Relaxed point defects in Hf3TiO8 (P-1)

Each is one defect in a periodic cell, named by the atoms that it adds and removes. Nearby atoms may have rearranged, and its site needn't be the most stable one. Unless it was free, the lattice is the bulk crystal's, which may come from another functional.

One interstitial Cu atom (CuHf24O64Ti8, charge +3), loosely relaxed in r2SCAN:
97
Lattice="1.7164 -10.3785 -0.0074 -9.2295 -5.2284 0.0051 0.9972 -5.0406 -10.205" pbc="T T T"
Hf -3.111 -16.957 -10.073
Hf -4.013 -11.834 -10.02
Hf 0.973 -11.777 -10.017
Hf 0.127 -6.551 -10.023
O 0.274 -13.682 -9.369
O -0.58 -8.46 -9.399
O -4.78 -13.74 -9.339
O -5.672 -8.475 -9.232
O -2.146 -15.388 -8.973
O -7.999 -10.162 -8.958
O -2.858 -10.245 -9.029
O -7.164 -15.346 -8.891
O -3.329 -7.604 -8.871
O -6.682 -17.906 -8.831
O -2.474 -12.772 -8.816
O -7.516 -12.71 -8.85
O -5.273 -11.094 -8.506
O -0.217 -11.106 -8.468
O -1.107 -5.914 -8.488
O -4.48 -16.423 -8.45
Hf 1.386 -14.387 -7.859
Hf -4.231 -9.367 -7.857
Hf 0.448 -9.137 -7.855
Hf -3.637 -14.436 -7.823
Cu -4.512 -18.088 -7.674
Ti -6.884 -11.396 -7.515
Ti -6.348 -16.359 -7.444
Ti -1.754 -11.42 -7.44
Ti -2.635 -6.18 -7.406
O -5.427 -14.778 -6.776
O -0.302 -14.773 -6.756
O -1.223 -9.551 -6.804
O -6.17 -9.362 -6.847
O -2.556 -15.69 -6.363
O -3.099 -13.113 -6.36
O 1.959 -12.973 -6.402
O -3.385 -10.524 -6.372
O -3.9 -7.897 -6.401
O 1.094 -7.806 -6.408
O 0.845 -5.214 -6.357
O 1.519 -10.386 -6.331
O -4.964 -17.321 -6.094
O -5.848 -12.05 -6.062
O -0.785 -12.145 -6.029
O -1.625 -6.932 -6.027
Hf -6.621 -13.971 -5.268
Hf -1.545 -14.036 -5.293
Hf -2.375 -8.829 -5.269
Hf -7.492 -8.833 -5.213
Hf -4.106 -11.836 -4.897
Hf 0.923 -11.801 -4.866
Hf -4.912 -6.63 -4.867
Hf 0.098 -6.582 -4.902
O -4.893 -13.692 -4.159
O -5.728 -8.514 -4.185
O -0.652 -8.49 -4.185
O -1.525 -3.306 -4.151
O -3.092 -10.189 -3.857
O -7.28 -15.363 -3.841
O -7.602 -12.753 -3.829
O -2.578 -12.806 -3.812
O -8.145 -10.177 -3.8
O -8.441 -7.57 -3.844
O -3.414 -7.596 -3.82
O -3.94 -4.997 -3.829
O -0.308 -11.049 -3.456
O -6.21 -5.87 -3.487
O -5.335 -11.074 -3.439
O -1.145 -5.88 -3.434
Ti -3.828 -14.484 -2.808
Ti -4.701 -9.306 -2.798
Ti 0.331 -9.274 -2.792
Ti -0.529 -4.099 -2.768
Hf -1.995 -11.428 -2.372
Hf -7.026 -11.444 -2.323
Hf -2.851 -6.256 -2.337
Hf -7.886 -6.249 -2.34
O -5.353 -14.765 -1.662
O -6.23 -9.564 -1.711
O -1.199 -9.535 -1.724
O -2.047 -4.373 -1.711
O -3.172 -13.131 -1.355
O -4.011 -7.958 -1.357
O 1.028 -7.916 -1.373
O 0.174 -2.719 -1.379
O -3.524 -10.502 -1.264
O 1.507 -10.475 -1.262
O -4.404 -5.321 -1.259
O 0.675 -5.293 -1.189
O -0.872 -12.166 -0.876
O -6.744 -7.025 -0.864
O -5.882 -12.21 -0.836
O -1.739 -6.989 -0.83
Hf -6.695 -14.102 -0.277
Hf -3.305 -3.702 -0.26
Hf -7.492 -8.886 -0.24
Hf -2.458 -8.906 -0.214

One interstitial Cu atom (CuHf24O64Ti8, atomic moments summing to 0.9 μB), loosely relaxed in r2SCAN:
97
Lattice="1.7164 -10.3785 -0.0074 -9.2295 -5.2284 0.0051 0.9972 -5.0406 -10.205" pbc="T T T"
Hf -3.155 -16.975 -10.028
Hf -4.032 -11.799 -10.004
Hf 1.001 -11.763 -9.978
Hf 0.151 -6.566 -9.984
O -4.795 -13.664 -9.355
O 0.24 -13.66 -9.338
O -5.625 -8.509 -9.343
O -0.598 -8.459 -9.348
O -7.199 -15.345 -8.958
O -2.935 -10.204 -8.976
O -6.692 -17.973 -8.908
O -2.107 -15.355 -8.946
O -8 -10.19 -8.938
O -3.295 -7.564 -8.877
O -7.531 -12.734 -8.834
O -2.489 -12.738 -8.838
O -4.502 -16.233 -8.639
O -5.303 -11.146 -8.489
O -0.263 -11.094 -8.478
O -1.107 -5.888 -8.497
Hf -3.673 -14.38 -7.865
Hf 1.413 -14.37 -7.866
Hf -4.462 -9.34 -7.885
Hf 0.515 -9.182 -7.847
Ti -6.172 -16.492 -7.437
Ti -6.874 -11.381 -7.394
Ti -1.795 -11.368 -7.414
Ti -2.637 -6.128 -7.439
Cu -3.754 -17.385 -7.349
O -5.362 -14.711 -6.752
O -0.313 -14.747 -6.763
O -6.203 -9.588 -6.75
O -1.194 -9.557 -6.764
O -3.08 -13.054 -6.379
O 1.944 -13.038 -6.373
O -3.408 -10.485 -6.356
O -3.995 -7.899 -6.393
O 1.111 -7.809 -6.396
O 0.767 -5.246 -6.356
O -2.576 -15.663 -6.317
O 1.552 -10.389 -6.315
O -5.831 -12.121 -6.007
O -0.778 -12.129 -6.026
O -1.655 -6.939 -6.035
O -5.03 -17.28 -5.861
Hf -6.578 -14.021 -5.297
Hf -1.555 -14.007 -5.293
Hf -7.444 -8.828 -5.281
Hf -2.414 -8.814 -5.299
Hf -4.092 -11.817 -4.885
Hf 0.948 -11.794 -4.893
Hf 0.084 -6.601 -4.902
Hf -4.967 -6.599 -4.756
O -0.685 -8.498 -4.182
O -1.545 -3.308 -4.152
O -4.855 -13.704 -4.141
O -5.713 -8.514 -4.116
O -7.256 -15.377 -3.817
O -7.628 -12.792 -3.816
O -2.545 -12.745 -3.833
O -8.128 -10.185 -3.828
O -3.094 -10.158 -3.836
O -8.488 -7.617 -3.783
O -3.397 -7.561 -3.81
O -3.95 -4.959 -3.795
O -5.336 -11.08 -3.434
O -0.281 -11.042 -3.448
O -6.188 -5.89 -3.351
O -1.144 -5.861 -3.445
Ti -4.701 -9.317 -2.758
Ti 0.358 -9.253 -2.799
Ti -0.498 -4.072 -2.79
Ti -3.851 -14.471 -2.742
Hf -1.972 -11.416 -2.355
Hf -7.046 -11.46 -2.332
Hf -7.922 -6.26 -2.312
Hf -2.828 -6.228 -2.322
O -5.382 -14.761 -1.68
O -6.231 -9.583 -1.679
O -1.188 -9.527 -1.717
O -2.031 -4.352 -1.7
O -3.148 -13.129 -1.377
O -4.017 -7.943 -1.355
O 1.021 -7.916 -1.376
O 0.162 -2.725 -1.347
O -3.512 -10.499 -1.241
O 1.5 -10.472 -1.229
O -4.38 -5.307 -1.228
O 0.66 -5.294 -1.233
O -5.878 -12.225 -0.893
O -0.852 -12.165 -0.866
O -6.768 -7.008 -0.845
O -1.721 -6.983 -0.839
Hf -6.66 -14.086 -0.205
Hf -7.519 -8.899 -0.208
Hf -2.458 -8.882 -0.211
Hf -3.309 -3.688 -0.215

One interstitial Cu atom (CuHf24O64Ti8, charge +2, atomic moments summing to 0.9 μB), loosely relaxed in r2SCAN:
97
Lattice="1.7164 -10.3785 -0.0074 -9.2295 -5.2284 0.0051 0.9972 -5.0406 -10.205" pbc="T T T"
Hf -3.137 -16.979 -10.057
Hf -4.021 -11.838 -10.02
Hf 0.978 -11.793 -10.009
Hf 0.133 -6.572 -10.013
O -4.781 -13.731 -9.359
O 0.267 -13.691 -9.37
O -0.594 -8.475 -9.388
O -5.636 -8.538 -9.322
O -2.125 -15.397 -8.986
O -8.01 -10.177 -8.969
O -2.881 -10.243 -9.024
O -7.161 -15.358 -8.904
O -3.336 -7.602 -8.862
O -6.669 -17.933 -8.836
O -2.474 -12.781 -8.836
O -7.525 -12.73 -8.845
O -4.481 -16.367 -8.491
O -5.269 -11.138 -8.503
O -0.231 -11.116 -8.482
O -1.117 -5.932 -8.495
Hf -3.628 -14.444 -7.864
Hf 1.38 -14.41 -7.862
Hf -4.292 -9.363 -7.866
Hf 0.461 -9.166 -7.861
Cu -4.625 -18.156 -7.737
Ti -6.857 -11.398 -7.479
Ti -6.25 -16.332 -7.447
Ti -1.769 -11.428 -7.436
Ti -2.648 -6.2 -7.421
O -5.409 -14.75 -6.785
O -0.318 -14.794 -6.768
O -1.211 -9.581 -6.79
O -6.194 -9.488 -6.836
O -2.572 -15.708 -6.381
O -3.092 -13.117 -6.382
O 1.925 -13.046 -6.382
O -3.393 -10.537 -6.379
O -3.924 -7.927 -6.397
O 1.079 -7.847 -6.393
O 0.813 -5.257 -6.364
O 1.553 -10.417 -6.341
O -5.009 -17.33 -6.065
O -0.784 -12.164 -6.042
O -5.852 -12.101 -6.048
O -1.64 -6.958 -6.038
Hf -1.557 -14.057 -5.306
Hf -6.631 -13.998 -5.267
Hf -2.394 -8.849 -5.28
Hf -7.495 -8.862 -5.247
Hf -4.106 -11.854 -4.903
Hf 0.925 -11.832 -4.887
Hf -4.953 -6.659 -4.9
Hf 0.085 -6.61 -4.908
O -4.886 -13.721 -4.174
O -5.739 -8.543 -4.189
O -0.672 -8.508 -4.177
O -1.549 -3.327 -4.154
O -3.098 -10.206 -3.859
O -7.285 -15.396 -3.846
O -7.608 -12.782 -3.83
O -2.577 -12.817 -3.83
O -8.153 -10.204 -3.813
O -8.468 -7.619 -3.828
O -3.435 -7.616 -3.828
O -3.954 -5.023 -3.849
O -0.312 -11.074 -3.466
O -6.212 -5.906 -3.475
O -5.34 -11.098 -3.446
O -1.159 -5.892 -3.449
Ti -3.842 -14.52 -2.809
Ti -4.708 -9.318 -2.807
Ti 0.324 -9.3 -2.795
Ti -0.531 -4.11 -2.784
Hf -2.002 -11.455 -2.373
Hf -2.86 -6.273 -2.35
Hf -7.036 -11.461 -2.33
Hf -7.899 -6.28 -2.348
O -5.374 -14.784 -1.706
O -6.241 -9.578 -1.719
O -1.202 -9.565 -1.724
O -2.055 -4.389 -1.715
O -3.171 -13.149 -1.368
O -4.015 -7.972 -1.367
O 1.021 -7.94 -1.379
O 0.165 -2.742 -1.372
O -3.531 -10.525 -1.264
O 1.501 -10.498 -1.269
O -4.407 -5.338 -1.267
O 0.669 -5.313 -1.198
O -5.893 -12.227 -0.853
O -0.87 -12.187 -0.879
O -6.756 -7.031 -0.864
O -1.731 -7.007 -0.851
Hf -6.681 -14.127 -0.281
Hf -3.312 -3.717 -0.261
Hf -7.501 -8.902 -0.238
Hf -2.461 -8.916 -0.228

One interstitial Cu atom (CuHf48O128Ti16, charge +1), loosely relaxed in r2SCAN:
193
Lattice="-8.3713 -10.4177 0.0014 -9.9486 0.1095 -10.1925 10.2267 0.1878 -10.21" pbc="T T T"
O -7.885 -10.008 -19.176
O -3.668 -4.812 -19.177
O -6.037 -5.691 -18.746
O -1.85 -0.564 -18.691
Hf -5.17 -3.844 -18.09
Hf -9.447 -9.107 -18.041
Cu -6.641 -7.927 -17.993
Ti -2.517 -6.02 -17.609
Ti 1.664 -0.852 -17.615
Ti -3.392 -0.835 -17.601
O -6.018 -9.471 -16.9
O -1.888 -4.242 -16.948
O -3.797 -7.742 -16.581
O -4.146 -5.138 -16.578
O -4.65 -2.526 -16.581
O 0.387 -2.531 -16.58
O 0.087 0.044 -16.57
O -8.949 -7.831 -16.494
O -6.595 -6.788 -16.278
O 2.697 -1.606 -16.258
O -1.498 -6.796 -16.241
O -2.348 -1.619 -16.248
Hf -2.263 -8.677 -15.491
Hf -3.132 -3.493 -15.496
Hf 1.912 -3.48 -15.499
Hf -7.362 -8.705 -15.447
Hf -9.87 -6.511 -15.094
Hf -4.837 -6.481 -15.113
Hf -5.682 -1.286 -15.1
Hf -0.638 -1.281 -15.1
O -5.617 -8.342 -14.355
O -6.462 -3.163 -14.353
O -1.411 -3.157 -14.356
O -10.666 -8.371 -14.32
O -13.055 -10.058 -14.032
O -8.026 -10.046 -14.028
O -2.968 -10.018 -14.045
O -8.337 -7.452 -14.009
O -3.302 -7.426 -14.036
O -8.869 -4.847 -14.03
O -3.826 -4.837 -14.045
O 1.222 -4.81 -14.026
O -4.149 -2.244 -14.029
O 0.901 -2.216 -14.036
O -11.117 -5.753 -13.652
O -6.082 -5.727 -13.671
O -1.025 -5.717 -13.65
O -1.893 -0.527 -13.658
O 3.151 -0.497 -13.672
O -6.925 -0.546 -13.649
Ti -14.649 -9.187 -12.993
Ti -9.631 -9.167 -12.973
Ti -4.581 -9.141 -12.993
Ti -10.476 -3.978 -12.98
Ti -5.432 -3.958 -12.99
Ti -0.394 -3.94 -12.985
Hf -7.769 -6.108 -12.534
Hf -2.731 -6.095 -12.548
Hf 2.32 -6.066 -12.539
Hf -3.587 -0.91 -12.54
Hf 1.461 -0.882 -12.549
Hf 6.501 -0.86 -12.547
O -11.151 -9.448 -11.892
O -6.109 -9.414 -11.91
O -1.064 -9.396 -11.906
O -6.964 -4.227 -11.902
O -1.924 -4.211 -11.905
O 3.129 -4.189 -11.899
O -13.976 -7.825 -11.556
O -8.933 -7.809 -11.553
O -3.884 -7.787 -11.569
O 1.153 -7.774 -11.571
O -9.786 -2.621 -11.558
O -4.747 -2.602 -11.564
O 0.304 -2.579 -11.569
O 5.349 -2.559 -11.57
O -9.3 -5.183 -11.434
O -4.263 -5.163 -11.448
O 0.794 -5.145 -11.409
O -5.123 0.028 -11.441
O -0.071 0.046 -11.444
O 4.967 0.068 -11.45
O -11.671 -6.872 -11.057
O -6.628 -6.848 -11.059
O -1.585 -6.83 -11.058
O 3.464 -6.83 -11.064
O -7.488 -1.664 -11.053
O -2.447 -1.644 -11.059
O 2.604 -1.62 -11.07
O 7.652 -1.6 -11.071
Hf 2.697 -8.735 -10.5
Hf -12.408 -8.766 -10.426
Hf -7.375 -8.746 -10.417
Hf -2.341 -8.732 -10.423
Hf -8.234 -3.562 -10.415
Hf -3.196 -3.542 -10.422
Hf 1.862 -3.5 -10.428
Hf 6.913 -3.495 -10.442
Hf -14.965 -6.609 -10.002
Hf -9.946 -6.604 -9.976
Hf -4.905 -6.582 -9.983
Hf 0.116 -6.572 -9.981
Hf -10.807 -1.414 -9.973
Hf -5.762 -1.408 -9.988
Hf -0.72 -1.367 -9.992
Hf 4.324 -1.347 -9.988
O -15.708 -8.554 -9.358
O -5.647 -8.479 -9.35
O -1.472 -3.267 -9.354
O -10.694 -8.5 -9.34
O -0.618 -8.459 -9.341
O -11.544 -3.308 -9.337
O -6.509 -3.297 -9.342
O 3.578 -3.229 -9.342
O -13.015 -10.214 -8.974
O -8.023 -10.163 -8.961
O -2.979 -10.152 -8.964
O -8.882 -4.977 -8.953
O -3.835 -4.964 -8.962
O 1.218 -4.917 -8.926
O 5.889 -2.296 -8.852
O -13.437 -7.576 -8.835
O -8.393 -7.539 -8.834
O -3.348 -7.521 -8.838
O 1.677 -7.505 -8.825
O -9.244 -2.346 -8.826
O -4.207 -2.345 -8.835
O 0.826 -2.307 -8.845
O -11.216 -5.939 -8.486
O -6.172 -5.916 -8.495
O -1.122 -5.88 -8.494
O -7.012 -0.725 -8.488
O -1.974 -0.711 -8.492
O 3.052 -0.68 -8.503
Hf -9.555 -9.231 -7.855
Hf -4.515 -9.217 -7.861
Hf -10.414 -4.056 -7.851
Hf -5.368 -4.032 -7.855
Hf -0.365 -3.976 -7.857
Hf -14.48 -9.317 -7.845
Ti 2.328 -5.871 -7.462
Ti -7.704 -6.183 -7.412
Ti -2.674 -6.167 -7.415
Ti -3.499 -0.991 -7.421
Ti 1.517 -0.94 -7.419
O -6.22 -9.581 -6.757
O 3.039 -4.269 -6.757
O -11.259 -9.612 -6.748
O -1.183 -9.596 -6.742
O -7.066 -4.408 -6.74
O -2.036 -4.379 -6.748
O -8.995 -7.898 -6.367
O -3.952 -7.881 -6.374
O -4.271 -5.295 -6.362
O 0.769 -5.234 -6.354
O -4.805 -2.7 -6.366
O 0.226 -2.655 -6.374
O -5.115 -0.112 -6.365
O -0.093 -0.071 -6.364
O 4.945 -0.06 -6.367
O -9.315 -5.308 -6.35
O -6.685 -6.966 -6.04
O -1.647 -6.944 -6.048
O -2.494 -1.762 -6.044
O 2.532 -1.712 -6.034
Hf -7.462 -8.846 -5.298
Hf -2.423 -8.826 -5.299
Hf -3.276 -3.641 -5.292
Hf 1.749 -3.579 -5.271
Hf -9.998 -6.645 -4.891
Hf -4.967 -6.63 -4.9
Hf -5.815 -1.446 -4.892
Hf -0.783 -1.409 -4.904
O -5.736 -8.514 -4.155
O -1.549 -3.296 -4.151
O -10.78 -8.522 -4.147
O -6.594 -3.317 -4.142
O -8.15 -10.189 -3.837
O -8.468 -7.592 -3.818
O -3.435 -7.582 -3.826
O -3.963 -4.98 -3.836
O -4.284 -2.385 -3.823
O 0.757 -2.362 -3.831
O -2.035 -0.667 -3.46
O -6.212 -5.881 -3.447
Ti -9.764 -9.32 -2.791
Ti -5.566 -4.105 -2.783
Hf -2.858 -6.243 -2.351
Hf 1.33 -1.04 -2.348
O -6.247 -9.574 -1.716
O -2.057 -4.36 -1.705
O -0.216 -0.109 -1.258
O -4.394 -5.312 -1.247
